Relaxed point defects in Be3WN4 (Pmn21)

Each is one defect in a periodic cell, named by the atoms that it adds and removes. Nearby atoms may have rearranged, and its site needn't be the most stable one. Unless it was free, the lattice is the bulk crystal's, which may come from another functional.

One interstitial H atom (Be48HN64W16, charge +1), loosely relaxed in r2SCAN+rVV10:
129
Lattice="-5.9182 0 9.3632 5.9182 0 9.3632 -5.9182 10.2212 0" pbc="T T T"
N -1.436 1.72 1.775
N -2.959 4.163 1.763
N -4.494 6.852 1.755
N -5.913 9.391 1.843
Be -1.492 3.373 2.347
W -2.956 5.947 2.313
Be -4.432 8.478 2.348
Be -0.056 0.904 2.431
N -0.003 0.916 4.139
N -4.374 3.357 4.114
N -1.531 3.365 4.097
N -5.911 6.047 4.093
N -7.445 8.466 4.093
N -4.368 8.475 4.095
N -2.954 5.941 4.176
N -2.969 0.833 4.255
Be -1.439 1.745 4.689
Be 1.451 1.74 4.705
Be -2.949 4.168 4.68
W -0.001 4.272 4.677
Be -4.44 6.835 4.684
Be -1.465 6.838 4.683
Be -2.953 9.25 4.701
W -5.909 9.351 4.675
N -1.362 1.744 6.429
N 1.434 1.73 6.44
N -2.94 4.173 6.427
N -7.329 6.827 6.435
N -4.49 6.84 6.44
N -1.412 6.848 6.44
N -8.855 9.211 6.423
N -2.951 9.27 6.445
N -5.923 4.277 6.499
N 0.003 4.274 6.536
N -5.908 9.365 6.535
N -4.507 1.741 6.556
W -2.893 0.792 6.878
W 2.963 0.828 7.005
Be 0.029 0.933 7.038
Be -1.48 3.374 7.03
Be 1.497 3.37 7.034
Be -4.42 3.462 6.962
Be -5.914 6.046 7.025
W -2.947 5.951 7.004
Be 0.005 6.046 7.038
Be -7.39 8.445 7.03
Be -4.415 8.471 7.037
Be -1.484 8.474 7.028
Be -4.473 1.754 8.443
N -2.953 0.826 8.73
N -5.933 0.942 8.746
N -4.376 3.397 8.725
N 0.004 0.928 8.786
N -7.453 3.369 8.781
N -1.539 3.361 8.78
N 1.541 3.36 8.787
N -5.919 6.044 8.782
N 0.004 6.04 8.79
N -10.299 8.479 8.772
N -7.452 8.477 8.78
N -4.369 8.478 8.79
N -1.524 8.483 8.789
N 2.964 0.83 8.865
N -8.877 5.939 8.867
N -2.954 5.941 8.865
Be -1.478 1.728 9.331
W -5.917 4.269 9.337
W 0.002 4.258 9.344
Be -8.875 9.274 9.336
W -5.911 9.372 9.344
W 0.013 9.382 9.342
Be 1.476 1.726 9.374
Be 4.433 1.734 9.375
Be -2.958 4.152 9.369
Be 2.957 4.163 9.376
Be -7.386 6.84 9.368
Be -4.443 6.84 9.368
Be -1.461 6.839 9.37
Be 1.471 6.834 9.368
Be -2.952 9.281 9.381
H -4.802 1.76 10.276
N -1.439 1.711 11.106
N 1.425 1.724 11.136
N -2.971 4.158 11.121
N -7.336 6.846 11.118
N -4.494 6.843 11.121
N -1.418 6.845 11.119
N -8.871 9.302 11.101
N -2.955 9.289 11.141
N -5.916 4.273 11.202
N -0.001 4.258 11.21
N -5.916 9.381 11.209
N -4.581 1.766 11.275
W -2.954 0.826 11.697
W 2.95 0.834 11.728
Be 0.002 0.928 11.712
Be -1.502 3.367 11.703
Be 1.496 3.367 11.712
W -2.956 5.943 11.677
Be -5.917 6.051 11.712
Be 0.003 6.056 11.708
Be -7.396 8.473 11.702
Be -4.426 8.473 11.705
Be -1.482 8.475 11.708
Be -4.444 3.417 11.754
N -2.938 0.813 13.536
N 0.007 0.937 13.476
N -4.379 3.371 13.488
N -1.545 3.36 13.453
N -2.956 5.935 13.54
N -5.916 6.045 13.464
N -7.456 8.474 13.453
N -4.377 8.467 13.456
Be -1.462 1.738 14.048
W -0.006 4.266 14.002
Be -4.448 6.831 14.048
Be -1.465 6.831 14.046
Be -2.95 9.222 14.046
W -5.915 9.363 14.007
Be 1.45 1.74 14.06
Be -2.957 4.165 14.06
N -1.426 1.735 15.791
N -2.955 4.162 15.81
N -4.496 6.833 15.801
N -5.913 9.372 15.869
Be -0.062 0.881 16.338
Be -1.49 3.371 16.384
W -2.954 5.941 16.369
Be -4.425 8.46 16.379

One interstitial H atom (Be48HN64W16, atomic moments summing to 0.9 μB), loosely relaxed in r2SCAN+rVV10:
129
Lattice="-5.9182 0 9.3632 5.9182 0 9.3632 -5.9182 10.2212 0" pbc="T T T"
N -1.427 1.694 1.74
N -2.952 4.163 1.769
N -4.497 6.831 1.769
N -5.918 9.367 1.838
Be 0 0.917 2.339
Be -1.474 3.324 2.286
W -2.948 5.948 2.31
Be -4.434 8.472 2.345
N 0 0.928 4.093
N -4.385 3.375 4.117
N -1.52 3.376 4.074
N -5.918 6.021 4.128
N -7.456 8.47 4.1
N -4.38 8.47 4.099
N -2.953 0.835 4.182
N -2.958 5.94 4.172
W 0 4.279 4.649
Be -1.459 1.732 4.68
Be 1.457 1.732 4.679
Be -2.95 4.168 4.681
Be -4.45 6.835 4.691
Be -1.494 6.856 4.713
Be -2.968 9.274 4.692
W -5.918 9.369 4.655
N -4.494 1.712 6.426
N -1.415 1.735 6.431
N 1.414 1.735 6.431
N -2.942 4.168 6.428
N -7.344 6.837 6.441
N -4.492 6.836 6.441
N -1.425 6.848 6.447
N -8.873 9.27 6.439
N -2.963 9.27 6.439
N 0 4.275 6.509
N -5.918 9.374 6.519
N -5.919 4.246 6.612
W -2.949 0.829 6.993
W 2.948 0.829 6.991
Be 0 0.939 7.028
Be -4.359 3.322 7.017
Be -1.482 3.368 7.024
Be 1.481 3.368 7.023
W -2.957 5.944 7.014
Be 0 6.058 7.036
Be -7.409 8.472 7.03
Be -4.427 8.471 7.03
Be -1.495 8.478 7.032
Be -5.919 6.094 7.067
N -4.27 3.308 8.744
N -5.918 0.934 8.778
N 0 0.929 8.78
N -1.522 3.364 8.776
N 1.522 3.364 8.776
N 0 6.049 8.781
N -5.917 6.072 8.794
N -10.296 8.474 8.783
N -7.456 8.474 8.781
N -4.38 8.475 8.78
N -1.54 8.474 8.783
N -2.942 0.805 8.854
N 2.94 0.803 8.853
N -8.876 5.94 8.877
N -2.961 5.941 8.877
W -5.919 4.164 9.018
Be -4.425 1.714 9.348
Be 4.424 1.712 9.347
W 0 4.267 9.347
W -5.918 9.37 9.335
W 0 9.372 9.335
Be -1.463 1.729 9.363
Be 1.462 1.729 9.363
Be -2.946 4.154 9.374
Be 2.945 4.154 9.373
Be -7.349 6.829 9.373
Be -4.486 6.829 9.373
Be -1.467 6.839 9.371
Be 1.467 6.839 9.371
Be -8.873 9.268 9.365
Be -2.963 9.268 9.365
N -5.922 4.018 11.029
N -4.493 1.698 11.104
N -1.418 1.741 11.12
N 1.417 1.741 11.12
N -2.966 4.164 11.132
N -1.42 6.832 11.132
N -7.332 6.89 11.138
N -4.502 6.893 11.138
N -8.889 9.279 11.122
N -2.947 9.278 11.122
N -0.001 4.269 11.213
H -5.949 5.008 11.232
N -5.918 9.389 11.205
Be -4.448 3.331 11.648
W -2.953 0.838 11.68
W 2.951 0.836 11.681
Be -0.001 0.946 11.707
Be -1.483 3.374 11.717
Be 1.482 3.374 11.718
W -2.969 5.948 11.673
Be 0 6.024 11.726
Be -7.45 8.536 11.705
Be -4.385 8.536 11.705
Be -1.483 8.472 11.709
Be -5.915 6.628 11.916
N -4.4 3.378 13.437
N -2.967 0.835 13.544
N 0 0.937 13.462
N -1.534 3.375 13.481
N -2.961 5.941 13.535
N -5.918 6.085 13.469
N -7.458 8.486 13.463
N -4.378 8.487 13.463
Be -1.474 1.728 14.046
Be 1.473 1.728 14.047
Be -2.969 4.169 14.043
W -5.919 9.383 14.026
W -0.001 4.248 14.086
Be -1.468 6.835 14.054
Be -4.424 6.856 14.076
Be -2.95 9.274 14.056
N -1.426 1.711 15.789
N -2.977 4.168 15.79
N -4.493 6.848 15.81
N -5.918 9.379 15.888
Be 0 0.937 16.392
Be -1.56 3.322 16.379
W -2.96 5.943 16.376
Be -4.422 8.478 16.395
N -1.649 3.306 18.107

One interstitial H atom (Be120HN160W40, charge -1), loosely relaxed in r2SCAN+rVV10:
321
Lattice="-5.9182 -10.2212 -9.3632 -5.9182 10.2212 -9.3632 5.9182 0 -14.0448" pbc="T T T"
Be -5.913 0.935 -30.439
N -4.374 -1.75 -28.692
N -5.921 0.91 -28.692
N -4.29 3.201 -28.645
Be -4.448 -3.378 -28.102
W -5.919 -0.86 -28.126
Be -4.441 1.676 -28.068
N -4.499 -3.377 -26.35
N -2.956 -0.956 -26.338
N -5.919 -0.844 -26.262
N -4.493 1.711 -26.324
N -2.932 4.154 -26.341
Be -1.487 -6.85 -25.755
W -2.958 -4.272 -25.786
Be -4.426 -1.742 -25.76
Be -1.49 -1.745 -25.756
W -2.951 0.827 -25.781
Be -5.917 0.938 -25.757
Be -4.447 3.395 -25.825
W -2.959 5.95 -25.826
N -1.543 -6.856 -24.014
N -7.457 -1.741 -24.011
N -4.38 -1.739 -24.007
N -1.539 -1.735 -24.006
N -5.917 0.938 -24.008
N -4.382 3.377 -24.035
N -1.534 3.369 -24.006
N -2.958 5.947 -23.957
N -2.961 -4.274 -23.926
N -2.956 0.836 -23.918
Be -1.467 -8.485 -23.423
Be -2.956 -6.061 -23.414
Be -4.45 -3.372 -23.419
Be -1.464 -3.372 -23.414
Be -8.875 -0.941 -23.422
Be -2.96 -0.943 -23.413
W -5.919 -0.841 -23.449
Be -7.378 1.748 -23.439
Be -4.449 1.745 -23.434
Be -1.466 1.737 -23.418
Be -2.962 4.173 -23.438
Be -1.474 6.842 -23.432
N -1.422 -8.502 -21.675
N -2.972 -6.048 -21.671
N -7.338 -3.371 -21.67
N -4.501 -3.367 -21.669
N -1.436 -3.351 -21.67
N -8.874 -0.937 -21.671
N -2.97 -0.93 -21.665
N -7.336 1.744 -21.68
N -4.5 1.747 -21.677
N -1.42 1.744 -21.667
N -2.961 4.174 -21.676
N -1.423 6.843 -21.674
N -0.055 -5.996 -21.598
N -5.921 -0.834 -21.587
N -0.005 -0.825 -21.579
N -5.918 4.276 -21.579
N 0.003 4.273 -21.586
N 0.002 9.371 -21.588
Be -1.514 -6.863 -21.078
W -2.961 -4.266 -21.103
Be -5.916 -4.163 -21.074
Be -7.41 -1.736 -21.082
Be -4.431 -1.734 -21.08
Be -1.505 -1.723 -21.072
W -8.872 0.843 -21.11
W -2.964 0.851 -21.109
Be -5.919 0.951 -21.081
Be 0 0.951 -21.072
Be -7.405 3.375 -21.082
Be -4.432 3.379 -21.084
Be -1.493 3.378 -21.085
W -2.963 5.95 -21.108
Be -0.001 6.053 -21.078
Be -1.493 8.477 -21.083
Be 0.007 -4.071 -21.011
H 1.283 -5.219 -20.196
N -1.501 -6.831 -19.363
N -4.367 -6.849 -19.33
N -5.919 -4.171 -19.325
N -0.094 -4.003 -19.276
N -7.456 -1.744 -19.33
N -4.386 -1.733 -19.327
N -1.566 -1.692 -19.323
N 1.546 -1.696 -19.324
N -8.87 0.83 -19.251
N -5.916 0.941 -19.328
N -0.001 0.955 -19.32
N -7.454 3.366 -19.328
N -4.379 3.375 -19.33
N -1.54 3.378 -19.33
N 1.543 3.376 -19.328
N -0.001 6.049 -19.326
N -1.543 8.473 -19.331
N -2.981 -4.261 -19.245
N -2.967 0.851 -19.247
N -2.964 5.946 -19.243
W 0.111 -5.888 -18.981
Be -1.438 -8.45 -18.753
W -5.906 -5.953 -18.768
W -5.923 -0.839 -18.764
W -0.009 -0.827 -18.763
W -5.92 4.269 -18.763
W 0.001 4.27 -18.767
Be -2.915 -6.054 -18.747
Be -7.383 -3.377 -18.74
Be -4.455 -3.372 -18.735
Be -1.505 -3.338 -18.716
Be 1.417 -3.318 -18.721
Be -8.876 -0.949 -18.736
Be -2.971 -0.922 -18.732
Be -7.385 1.734 -18.736
Be -4.453 1.742 -18.741
Be -1.472 1.744 -18.74
Be 1.47 1.742 -18.738
Be -2.962 4.168 -18.735
Be -4.457 6.846 -18.737
Be -1.473 6.844 -18.741
N 0.062 -5.914 -17.058
N -1.403 -8.474 -17.004
N -2.936 -6.049 -16.998
N -7.336 -3.378 -16.988
N -4.502 -3.368 -16.984
N -1.437 -3.355 -16.961
N 1.421 -3.344 -16.98
N -8.872 -0.952 -16.987
N -2.966 -0.93 -16.979
N 2.964 -0.933 -16.98
N -10.405 1.71 -16.988
N -7.335 1.726 -16.985
N -4.499 1.741 -16.986
N -1.422 1.743 -16.986
N 1.421 1.741 -16.986
N -2.959 4.172 -16.983
N 2.962 4.169 -16.983
N -4.506 6.848 -16.984
N -1.425 6.847 -16.987
N -2.956 9.286 -16.984
N -5.906 -5.948 -16.907
N -5.918 -0.84 -16.902
N -0.005 -0.826 -16.9
N -5.913 4.27 -16.903
N 0 4.274 -16.905
Be -1.422 -6.81 -16.483
Be 0.009 -4.206 -16.457
W -2.943 -9.369 -16.439
Be -4.402 -6.844 -16.407
W -2.96 -4.271 -16.427
Be -5.913 -4.168 -16.392
Be -10.341 -1.744 -16.398
Be -7.407 -1.745 -16.397
Be -4.428 -1.739 -16.396
Be -1.493 -1.73 -16.389
Be 1.489 -1.728 -16.395
W -8.869 0.824 -16.41
W -2.96 0.847 -16.418
W 2.962 0.846 -16.424
Be -5.916 0.94 -16.391
Be 0 0.948 -16.391
Be -7.398 3.363 -16.398
Be -4.427 3.375 -16.397
Be -1.491 3.376 -16.398
Be 1.493 3.373 -16.399
W -2.965 5.952 -16.425
Be -5.945 6.056 -16.388
Be -0.001 6.055 -16.394
Be -4.425 8.486 -16.399
Be -1.492 8.483 -16.399
N -4.367 -6.849 -14.653
N -1.513 -6.837 -14.684
N 0.003 -4.18 -14.668
N -2.95 -9.379 -14.576
N -8.873 -4.279 -14.562
N -2.957 -4.275 -14.561
N -5.912 -4.178 -14.641
N -7.448 -1.756 -14.645
N -4.373 -1.744 -14.642
N -1.537 -1.737 -14.639
N 1.538 -1.737 -14.643
N 4.379 -1.739 -14.645
N -2.955 0.835 -14.556
N 2.957 0.833 -14.563
N -5.903 0.927 -14.641
N 0 0.94 -14.64
N -7.419 3.347 -14.644
N -4.369 3.369 -14.644
N -1.536 3.371 -14.646
N 1.536 3.37 -14.648
N -2.958 5.946 -14.562
N -5.913 6.051 -14.637
N -0.001 6.05 -14.643
N -4.377 8.483 -14.648
N -8.852 0.785 -14.55
Be -4.441 -8.482 -14.064
Be -2.943 -6.054 -14.067
W -5.906 -5.955 -14.08
W 0.01 -5.948 -14.082
Be -7.378 -3.383 -14.054
Be -4.444 -3.38 -14.053
Be -1.462 -3.381 -14.066
Be 1.47 -3.381 -14.078
W -5.914 -0.851 -14.08
Be 2.959 -0.947 -14.051
W 0.001 -0.84 -14.08
Be -7.372 1.715 -14.051
Be -4.445 1.734 -14.054
Be -1.464 1.737 -14.055
Be 1.468 1.736 -14.056
Be -2.954 4.164 -14.051
W -5.905 4.269 -14.076
W 0.002 4.271 -14.082
Be -4.45 6.849 -14.059
Be -1.468 6.848 -14.059
Be -8.868 -0.964 -14.047
Be -2.956 -0.948 -14.046
Be -8.855 4.079 -14.03
N -4.493 -8.483 -12.31
N -2.952 -6.054 -12.309
N -7.335 -3.378 -12.302
N -4.497 -3.374 -12.302
N -1.418 -3.374 -12.308
N 1.418 -3.376 -12.313
N -2.957 -0.942 -12.296
N 2.958 -0.947 -12.301
N -7.331 1.731 -12.301
N -4.494 1.737 -12.302
N -1.418 1.738 -12.303
N 1.42 1.737 -12.306
N -2.954 4.169 -12.3
N -7.323 6.857 -12.288
N -4.492 6.85 -12.305
N -5.911 -5.95 -12.218
N -5.915 -0.841 -12.219
N 0 -0.839 -12.217
N -5.908 4.272 -12.213
N 0 4.274 -12.22
Be -4.418 -6.85 -11.708
W -2.957 -4.274 -11.745
Be -5.915 -4.168 -11.696
Be -0.004 -4.169 -11.709
Be -4.425 -1.742 -11.71
Be -1.49 -1.746 -11.71
Be 1.491 -1.742 -11.718
W -2.955 0.839 -11.74
W 2.957 0.835 -11.741
Be -5.915 0.941 -11.708
Be 0.003 0.943 -11.709
Be -7.402 3.365 -11.714
Be -4.421 3.372 -11.712
Be -1.487 3.372 -11.714
Be 1.496 3.373 -11.719
W -2.955 5.95 -11.743
Be -5.913 6.055 -11.707
Be -4.422 8.486 -11.718
N -5.916 -9.286 -9.962
N -4.374 -6.862 -9.959
N -0.009 -4.169 -9.953
N -4.379 -1.737 -9.96
N -1.541 -1.748 -9.954
N 1.538 -1.742 -9.964
N -5.915 0.94 -9.958
N 0.003 0.936 -9.958
N -4.373 3.37 -9.961
N -1.53 3.37 -9.963
N -5.915 6.049 -9.958
N -4.377 8.478 -9.967
N -2.969 -4.283 -9.887
N -5.924 -4.169 -9.95
N -2.955 0.837 -9.878
N 2.966 0.84 -9.881
N -2.957 5.944 -9.881
Be -4.443 -8.488 -9.37
Be -2.96 -6.061 -9.362
W -5.919 -5.959 -9.394
Be -4.455 -3.377 -9.363
Be -2.959 -0.948 -9.366
Be 2.962 -0.946 -9.372
W -5.918 -0.84 -9.397
W -0.001 -0.847 -9.399
Be -4.448 1.736 -9.373
Be -1.461 1.737 -9.374
Be 1.475 1.738 -9.379
Be -2.952 4.162 -9.37
W -5.914 4.268 -9.404
Be -4.449 6.845 -9.376
W -5.916 9.376 -9.404
Be -1.492 -3.387 -9.344
N -2.935 -6.072 -7.619
N -1.47 -3.4 -7.592
N -4.502 -3.34 -7.622
N -2.955 -0.932 -7.618
N -4.495 1.74 -7.622
N -1.413 1.74 -7.624
N 1.43 1.741 -7.628
N -2.952 4.168 -7.62
N -4.496 6.842 -7.624
N -0.001 -0.843 -7.539
W -2.953 0.846 -7.059
W -2.956 5.948 -7.061
Be -4.358 -6.872 -6.982
W -3.022 -4.307 -6.986
Be -1.504 -1.761 -7.03
Be -4.425 -1.723 -7.028
Be 0.009 0.946 -7.032
Be -4.423 3.373 -7.035
Be -1.48 3.373 -7.035
N -1.535 -1.734 -5.276
N 0.007 0.942 -5.282
N -1.529 3.374 -5.283
N -2.951 0.847 -5.198
N -2.933 -4.256 -5.119
Be -1.461 -3.373 -4.677
Be -2.954 -0.931 -4.686
W 0.005 -0.839 -4.722
Be -1.46 1.74 -4.694
Be -2.952 4.164 -4.688
N 0.005 -0.835 -2.86
N -1.414 1.738 -2.943
Be -1.487 -1.735 -2.351
Be 0.006 0.946 -2.348

One interstitial H atom (Be48HN64W16, charge +1), loosely relaxed in HSE06:
129
Lattice="-5.9182 0 9.3632 5.9182 0 9.3632 -5.9182 10.2212 0" pbc="T T T"
N -1.439 1.718 1.777
N -2.959 4.17 1.766
N -4.49 6.849 1.757
N -5.913 9.392 1.836
Be -1.491 3.373 2.348
W -2.957 5.949 2.313
Be -4.432 8.479 2.348
Be -0.054 0.904 2.432
N -0.003 0.911 4.142
N -4.378 3.361 4.116
N -1.525 3.368 4.1
N -5.911 6.04 4.095
N -7.441 8.468 4.095
N -4.373 8.477 4.098
N -2.969 0.834 4.241
N -2.955 5.942 4.168
Be -1.44 1.744 4.688
Be 1.449 1.741 4.706
Be -2.948 4.17 4.68
W -0.001 4.271 4.674
Be -4.441 6.834 4.683
Be -1.465 6.837 4.683
Be -2.953 9.248 4.702
W -5.91 9.351 4.675
N -1.368 1.742 6.43
N 1.439 1.727 6.443
N -2.942 4.179 6.43
N -7.335 6.824 6.438
N -4.485 6.838 6.442
N -1.417 6.845 6.443
N -8.856 9.219 6.424
N -2.951 9.278 6.449
N -5.923 4.275 6.492
N 0.003 4.272 6.529
N -5.908 9.363 6.527
N -4.502 1.737 6.555
W -2.894 0.793 6.878
W 2.964 0.83 7.007
Be 0.028 0.932 7.036
Be -1.481 3.375 7.03
Be 1.498 3.371 7.034
Be -4.42 3.461 6.962
Be -5.914 6.044 7.025
W -2.949 5.952 7.002
Be 0.005 6.044 7.038
Be -7.392 8.446 7.029
Be -4.415 8.471 7.037
Be -1.485 8.474 7.028
Be -4.479 1.755 8.442
N -2.955 0.828 8.727
N -5.934 0.932 8.746
N -4.381 3.398 8.727
N 0.003 0.923 8.787
N -7.448 3.372 8.784
N -1.535 3.362 8.782
N 1.536 3.364 8.79
N -5.919 6.038 8.784
N 0.004 6.033 8.792
N -10.304 8.482 8.775
N -7.449 8.479 8.781
N -4.374 8.48 8.791
N -1.52 8.485 8.791
N 2.963 0.831 8.86
N -8.878 5.942 8.86
N -2.954 5.942 8.857
Be -1.477 1.727 9.332
W -5.918 4.266 9.335
W 0.001 4.257 9.343
Be -8.875 9.274 9.337
W -5.913 9.37 9.342
W 0.012 9.381 9.34
Be 1.474 1.726 9.374
Be 4.436 1.733 9.374
Be -2.958 4.153 9.369
Be 2.957 4.165 9.376
Be -7.386 6.84 9.368
Be -4.444 6.839 9.369
Be -1.461 6.838 9.37
Be 1.469 6.834 9.367
Be -2.953 9.281 9.381
H -4.788 1.764 10.289
N -1.443 1.709 11.109
N 1.43 1.721 11.138
N -2.971 4.164 11.124
N -7.341 6.844 11.121
N -4.49 6.841 11.123
N -1.423 6.842 11.121
N -8.871 9.309 11.106
N -2.955 9.295 11.142
N -5.915 4.271 11.193
N 0 4.257 11.201
N -5.916 9.38 11.202
N -4.574 1.764 11.283
W -2.953 0.828 11.704
W 2.951 0.835 11.727
Be 0.004 0.926 11.712
Be -1.502 3.369 11.704
Be 1.497 3.367 11.711
W -2.956 5.945 11.676
Be -5.917 6.049 11.711
Be 0.003 6.054 11.707
Be -7.395 8.473 11.702
Be -4.424 8.474 11.705
Be -1.483 8.476 11.707
Be -4.444 3.417 11.758
N -2.935 0.813 13.535
N 0.008 0.93 13.479
N -4.383 3.375 13.493
N -1.54 3.363 13.456
N -2.956 5.937 13.532
N -5.917 6.038 13.466
N -7.451 8.475 13.455
N -4.381 8.468 13.458
Be -1.459 1.739 14.049
W -0.004 4.265 14
Be -4.448 6.83 14.048
Be -1.465 6.83 14.046
Be -2.95 9.226 14.045
W -5.915 9.363 14.006
Be 1.452 1.738 14.054
Be -2.956 4.167 14.061
N -1.431 1.731 15.794
N -2.954 4.169 15.814
N -4.492 6.83 15.804
N -5.913 9.37 15.862
Be -0.061 0.878 16.336
Be -1.491 3.371 16.384
W -2.955 5.942 16.367
Be -4.424 8.46 16.38

One interstitial H atom (Be48HN64W16, atomic moments summing to 0.9 μB), loosely relaxed in HSE06:
129
Lattice="-5.9182 0 9.3632 5.9182 0 9.3632 -5.9182 10.2212 0" pbc="T T T"
N -1.433 1.69 1.741
N -2.953 4.169 1.772
N -4.494 6.829 1.771
N -5.918 9.364 1.829
Be 0 0.915 2.336
Be -1.467 3.326 2.284
W -2.948 5.947 2.312
Be -4.432 8.473 2.344
N 0 0.922 4.093
N -4.393 3.379 4.123
N -1.515 3.378 4.077
N -5.918 6.013 4.133
N -7.451 8.472 4.099
N -4.385 8.472 4.099
N -2.953 0.837 4.175
N -2.96 5.942 4.163
Be -1.458 1.731 4.678
Be 1.457 1.731 4.677
Be -2.949 4.168 4.68
W 0 4.278 4.651
Be -4.451 6.835 4.691
Be -1.492 6.855 4.712
Be -2.968 9.276 4.69
W -5.918 9.369 4.656
N -4.487 1.709 6.427
N -1.419 1.733 6.432
N 1.418 1.733 6.432
N -2.938 4.177 6.427
N -7.352 6.838 6.44
N -4.485 6.838 6.44
N -1.43 6.845 6.448
N -8.873 9.276 6.438
N -2.963 9.276 6.438
N 0 4.273 6.504
N -5.919 9.374 6.51
N -5.919 4.244 6.61
W -2.947 0.828 6.994
W 2.946 0.827 6.993
Be 0 0.939 7.027
Be -4.351 3.323 7.022
Be -1.481 3.369 7.023
Be 1.481 3.369 7.023
W -2.959 5.944 7.018
Be 0 6.057 7.037
Be -7.41 8.474 7.029
Be -4.426 8.474 7.029
Be -1.496 8.479 7.031
Be -5.918 6.106 7.08
N -4.264 3.306 8.743
N -2.94 0.803 8.847
N 2.938 0.802 8.846
N -5.918 0.927 8.776
N 0 0.924 8.78
N -1.514 3.365 8.778
N 1.514 3.365 8.778
N 0 6.043 8.784
N -5.917 6.068 8.787
N -10.301 8.477 8.784
N -7.45 8.48 8.781
N -4.385 8.481 8.781
N -1.535 8.477 8.784
N -8.877 5.942 8.871
N -2.96 5.943 8.871
W -5.92 4.142 9.017
Be -4.423 1.714 9.345
Be 4.422 1.711 9.345
W -5.918 9.371 9.337
W 0 9.372 9.336
Be -1.461 1.728 9.364
Be 1.46 1.728 9.364
Be -2.946 4.152 9.375
Be 2.945 4.151 9.374
W 0 4.268 9.35
Be -7.335 6.826 9.368
Be -4.5 6.827 9.368
Be -1.466 6.839 9.372
Be 1.466 6.839 9.372
Be -8.872 9.268 9.365
Be -2.964 9.269 9.365
N -5.921 4.019 11.029
N -4.487 1.693 11.104
N -1.423 1.741 11.123
N 1.422 1.74 11.123
N -2.966 4.17 11.135
N -1.424 6.829 11.134
N -7.336 6.888 11.139
N -4.498 6.891 11.139
N -8.887 9.283 11.124
N -2.948 9.283 11.124
N -0.001 4.268 11.208
H -5.945 5.008 11.239
N -5.918 9.391 11.201
Be -4.454 3.332 11.646
W -2.953 0.837 11.68
W 2.951 0.836 11.681
Be -0.001 0.947 11.708
Be -1.484 3.377 11.719
Be 1.483 3.376 11.72
W -2.97 5.948 11.675
Be 0 6.022 11.729
Be -7.448 8.535 11.705
Be -4.387 8.536 11.705
Be -1.486 8.473 11.707
Be -5.916 6.631 11.92
N -4.404 3.379 13.441
N -2.967 0.837 13.537
N 0 0.933 13.464
N -1.525 3.379 13.486
N -2.96 5.942 13.527
N -5.918 6.078 13.474
N -7.454 8.489 13.466
N -4.382 8.49 13.466
Be -1.473 1.727 14.047
Be 1.472 1.727 14.048
Be -2.97 4.169 14.044
W -5.918 9.385 14.028
W -0.001 4.252 14.094
Be -1.468 6.835 14.054
Be -4.425 6.855 14.075
Be -2.95 9.276 14.054
N -1.432 1.709 15.79
N -2.98 4.176 15.79
N -4.488 6.845 15.812
N -5.918 9.377 15.88
Be 0 0.937 16.389
Be -1.567 3.323 16.384
W -2.959 5.943 16.381
Be -4.421 8.479 16.394
N -1.655 3.304 18.106
